Relaxed structures: P6/mmm YB2(10-11) on R-3c AlF3(01-12)

3 cells of YB2(10-11) on 2 of AlF3(01-12), with [01-1-1] along [20-2-1]; the film is strained by +1.1% and −0.1% in the plane and +0.0% along its normal. The learned potential PET-MAD placed the film on the substrate, for up to three pairs of terminations. DFT then relaxed up to 6 Å on each side of the interface, with the rest of the substrate held and the rest of the film rigid, and the same atoms of each slab alone.

The interface (24 Al, 36 B, 72 F and 18 Y atoms), relaxed in r2SCAN+rVV10:
150
Lattice="4.7951 4.9969 0 -4.7951 4.9969 0 0 0 48" pbc="T T F"
F -0.484 1.122 6.714
F -0.484 6.119 6.714
F -3.69 4.502 8.04
F 1.105 4.502 8.04
F 1.519 2.048 8.095
F 1.519 7.045 8.095
Al 0.034 0.986 8.295
Al 0.034 5.983 8.295
Al -2.402 3.463 8.644
Al 2.393 3.463 8.644
F -0.945 2.482 8.806
F -1.369 4.879 8.757
F 3.426 4.879 8.757
F -0.945 7.479 8.806
F 0.468 0.884 10.149
F 0.468 5.881 10.149
F -2.943 3.39 10.288
F 1.852 3.39 10.288
F -1.443 1.811 11.59
F -0.96 4.304 11.587
F 3.835 4.304 11.587
F -1.443 6.808 11.59
Al 0.007 0.793 11.909
Al 0.007 5.79 11.909
Al -2.393 3.288 11.988
Al 2.402 3.288 11.988
F 0.957 2.273 12.306
F -3.354 4.771 12.306
F 1.441 4.771 12.306
F 0.956 7.269 12.306
F -0.484 0.692 13.685
F -1.913 3.191 13.685
F 2.882 3.191 13.685
F -0.485 5.689 13.685
F 1.441 1.61 15.064
F -3.839 4.108 15.064
F 0.956 4.108 15.064
F 1.441 6.607 15.064
Al 0 0.593 15.414
Al -2.398 3.092 15.414
Al 2.398 3.092 15.414
Al 0 5.59 15.414
F -0.956 2.075 15.763
F -1.441 4.573 15.763
F 3.354 4.573 15.763
F -0.956 7.072 15.763
F 1.913 2.993 17.142
F -4.311 5.491 17.142
F 0.484 5.491 17.142
F 1.913 7.99 17.142
F -0.957 3.911 18.522
F -1.441 6.409 18.522
F 3.354 6.409 18.522
F -0.957 8.908 18.522
Al 0 0.395 18.871
Al -2.398 2.894 18.871
Al 2.398 2.894 18.871
Al 0 5.392 18.871
F 0.956 1.877 19.22
F -3.354 4.376 19.22
F 1.441 4.376 19.22
F 0.957 6.874 19.22
F -1.913 2.795 20.599
F -0.484 5.293 20.599
F 4.311 5.293 20.599
F -1.913 7.792 20.599
F 0.944 3.715 21.96
F -3.356 6.202 21.965
F 1.438 6.218 22.006
F 0.95 8.694 22.003
Al -0.004 0.191 22.328
Al 2.384 2.698 22.312
Al -0.008 5.199 22.334
Al -2.392 2.696 22.352
F -0.945 1.683 22.68
F -1.449 4.183 22.682
F 3.34 4.18 22.674
F -0.966 6.686 22.68
F 1.846 2.607 24.02
F -4.328 5.099 24.058
F 0.468 5.08 24.06
F 1.973 7.596 24.111
F -1.485 5.99 25.362
F -0.989 8.533 25.375
F -0.975 3.546 25.591
F 3.319 5.981 25.581
Al 2.334 2.502 25.722
Al -0.02 5.051 25.8
Al -0.01 9.965 25.785
Al 2.38 7.498 25.884
F 0.883 1.475 26.111
F 1.389 4.006 26.13
F 0.898 6.525 26.131
F -3.38 3.992 26.182
F -1.946 7.372 27.323
F -1.981 2.408 27.605
Y -1.882 4.039 29.423
B 0.221 5.685 29.429
Y 2.912 5.767 29.425
Y -1.815 7.401 29.449
B 0.217 9.115 29.436
B 0.359 2.404 29.633
B 0.814 4.054 30.034
B -3.982 5.749 30.035
B 0.774 7.402 30.04
B 1.978 4.053 31.516
B -2.817 5.751 31.516
B 1.952 7.401 31.476
Y -0.179 5.717 31.902
Y -0.179 9.085 31.906
Y -0.235 2.403 31.971
B -2.281 4.073 32.251
B 2.514 5.732 32.25
B -2.262 7.401 32.277
B -1.149 4.077 33.806
B 3.645 5.727 33.807
B -1.145 7.4 33.794
Y 1.529 4.07 34.184
Y -3.267 5.735 34.184
Y 1.529 7.401 34.184
B -0.587 2.403 34.569
B -0.587 5.734 34.569
B -0.586 9.066 34.569
B 0.541 2.403 36.092
B 0.541 5.734 36.092
B 0.541 9.066 36.092
Y -1.572 4.07 36.478
Y 3.224 5.735 36.478
Y -1.572 7.401 36.478
B 1.119 4.069 36.853
B -3.676 5.735 36.853
B 1.119 7.4 36.853
B 2.24 4.069 38.427
B -2.555 5.734 38.427
B 2.24 7.4 38.427
Y 0.144 2.403 38.716
Y 0.144 5.734 38.716
Y 0.144 9.066 38.716
B -2.01 4.069 39.155
B 2.785 5.735 39.155
B -2.01 7.401 39.155
B -0.777 4.07 40.689
B 4.018 5.736 40.689
B -0.777 7.402 40.689
B -0.224 2.404 41.163
Y 1.904 4.071 41.193
Y -2.891 5.737 41.193
B -0.224 5.735 41.163
Y 1.904 7.403 41.193
B -0.224 9.067 41.163

The strained slab of P6/mmm YB2(10-11) alone (36 B and 18 Y atoms), relaxed in r2SCAN+rVV10:
54
Lattice="4.7951 4.9969 0 -4.7951 4.9969 0 0 0 25.6" pbc="T T F"
Y -1.937 4.062 6.937
Y 2.859 5.728 6.937
Y -1.937 7.394 6.937
B 0.144 2.397 6.985
B 0.144 5.727 6.984
B 0.144 9.059 6.985
B 0.729 4.062 7.508
B -4.066 5.728 7.507
B 0.729 7.393 7.508
B 1.94 4.062 8.981
B -2.856 5.728 8.98
B 1.939 7.394 8.98
Y -0.216 2.397 9.405
Y -0.216 5.728 9.405
Y -0.216 9.059 9.405
B -2.297 4.063 9.734
B 2.498 5.728 9.733
B -2.297 7.393 9.734
B -1.182 4.062 11.276
B 3.613 5.728 11.275
B -1.182 7.394 11.275
Y 1.5 4.063 11.654
Y -3.296 5.728 11.654
Y 1.499 7.394 11.654
B -0.616 2.396 12.039
B -0.616 5.727 12.039
B -0.616 9.059 12.039
B 0.512 2.396 13.563
B 0.512 5.727 13.563
B 0.512 9.059 13.563
Y -1.601 4.063 13.948
Y 3.194 5.728 13.948
Y -1.601 7.394 13.948
B 1.09 4.062 14.324
B -3.705 5.728 14.324
B 1.09 7.393 14.324
B 2.211 4.062 15.898
B -2.584 5.727 15.898
B 2.211 7.393 15.898
Y 0.115 2.396 16.186
Y 0.115 5.727 16.186
Y 0.115 9.059 16.186
B -2.04 4.062 16.625
B 2.756 5.728 16.625
B -2.04 7.394 16.625
B -0.806 4.063 18.159
B 3.989 5.729 18.159
B -0.806 7.395 18.159
B -0.253 2.397 18.633
B -0.253 5.728 18.633
B -0.253 9.06 18.633
Y 1.875 4.064 18.663
Y -2.92 5.73 18.663
Y 1.875 7.396 18.663
